Relaxed surfaces of Lu2O2S (P-3m1)

Miller indices refer to the conventional cell with roughly a = 3.7 Å, c = 6.5 Å. A slab's termination, or an adsorbate's site, needn't be the most stable one. Unless it was free, the lattice is the bulk crystal's, which may come from another functional.

A (01-11) slab (10 Lu, 10 O and 5 S atoms), relaxed in r2SCAN:
25
Lattice="3.6994 0 0 -1.8497 7.2276 0 0 0 28.4276" pbc="T T F"
O 1.85 4.019 7.74
S 0 0.024 8.303
Lu 0 4.984 8.336
Lu 1.85 2.087 8.723
O 0 3.039 9.425
O 0 5.537 10.462
Lu 1.85 6.529 11.144
S 1.85 1.404 11.362
Lu 0 3.544 11.527
O 1.85 4.531 12.193
O 1.85 6.965 13.347
Lu 1.85 0.706 14.067
S 0 2.84 14.214
Lu 1.85 4.975 14.361
O 0 5.944 15.081
O 1.85 1.149 16.235
Lu 0 2.136 16.9
S 1.85 4.276 17.066
Lu 0 6.379 17.284
O 0 0.143 17.965
O 0 2.641 19.002
Lu 1.85 3.594 19.704
Lu 0 0.696 20.091
S 0 5.656 20.125
O 1.85 1.662 20.687

A (0001) slab (4 Lu, 4 O and 2 S atoms), relaxed in r2SCAN:
10
Lattice="3.6994 0 0 -1.8497 3.2037 0 0 0 26.5211" pbc="T T F"
O 0 2.136 7.591
Lu 1.85 1.068 8.186
S 0 0 10.02
Lu 0 2.136 11.855
O 1.85 1.068 12.423
O 0 2.136 14.098
Lu 1.85 1.068 14.666
S 0 0 16.501
Lu 0 2.136 18.335
O 1.85 1.068 18.93

A (01-12) slab (24 Lu, 24 O and 12 S atoms), relaxed in r2SCAN:
60
Lattice="7.3987 0 0 0 9.1121 0 0 0 28.9073" pbc="T T F"
S 0 8.645 7.549
O 0 5.486 7.951
O 3.699 5.924 7.955
Lu 1.717 6.752 8.229
Lu 5.682 6.752 8.229
Lu 3.699 4.324 9.51
Lu 0 4.158 9.58
S 1.899 2.216 9.77
S 5.5 2.216 9.77
O 1.828 5.369 9.901
O 5.571 5.369 9.901
O 1.95 8.099 9.995
O 5.448 8.099 9.995
Lu 0 0.145 10.178
Lu 3.699 0.194 10.485
Lu 1.853 6.587 11.687
Lu 5.546 6.587 11.687
O 0 7.726 11.91
O 3.699 7.739 12.059
S 3.699 4.5 12.209
O 0 1.291 12.258
O 3.699 1.305 12.348
S 0 4.505 12.265
Lu 1.827 2.439 12.682
Lu 5.571 2.439 12.682
Lu 0 8.841 13.844
Lu 3.699 8.839 13.949
O 1.836 0.868 14.267
O 5.563 0.868 14.267
S 1.831 6.758 14.454
S 5.567 6.758 14.454
O 1.836 3.537 14.641
O 5.563 3.537 14.641
Lu 3.699 4.678 14.959
Lu 0 4.676 15.063
Lu 1.827 1.966 16.226
Lu 5.571 1.966 16.226
O 0 3.114 16.649
O 3.699 3.1 16.559
S 0 9.012 16.642
S 3.699 9.017 16.698
O 3.699 5.778 16.849
O 0 5.791 16.997
Lu 1.853 6.93 17.221
Lu 5.546 6.93 17.221
Lu 3.699 4.211 18.423
Lu 0 4.26 18.729
O 1.95 5.418 18.912
O 5.448 5.418 18.912
O 1.828 8.148 19.006
O 5.571 8.148 19.006
S 1.899 2.188 19.138
S 5.5 2.188 19.138
Lu 0 0.247 19.327
Lu 3.699 0.081 19.398
Lu 1.717 6.765 20.678
Lu 5.682 6.765 20.678
O 3.699 7.593 20.953
O 0 8.031 20.956
S 0 4.872 21.359
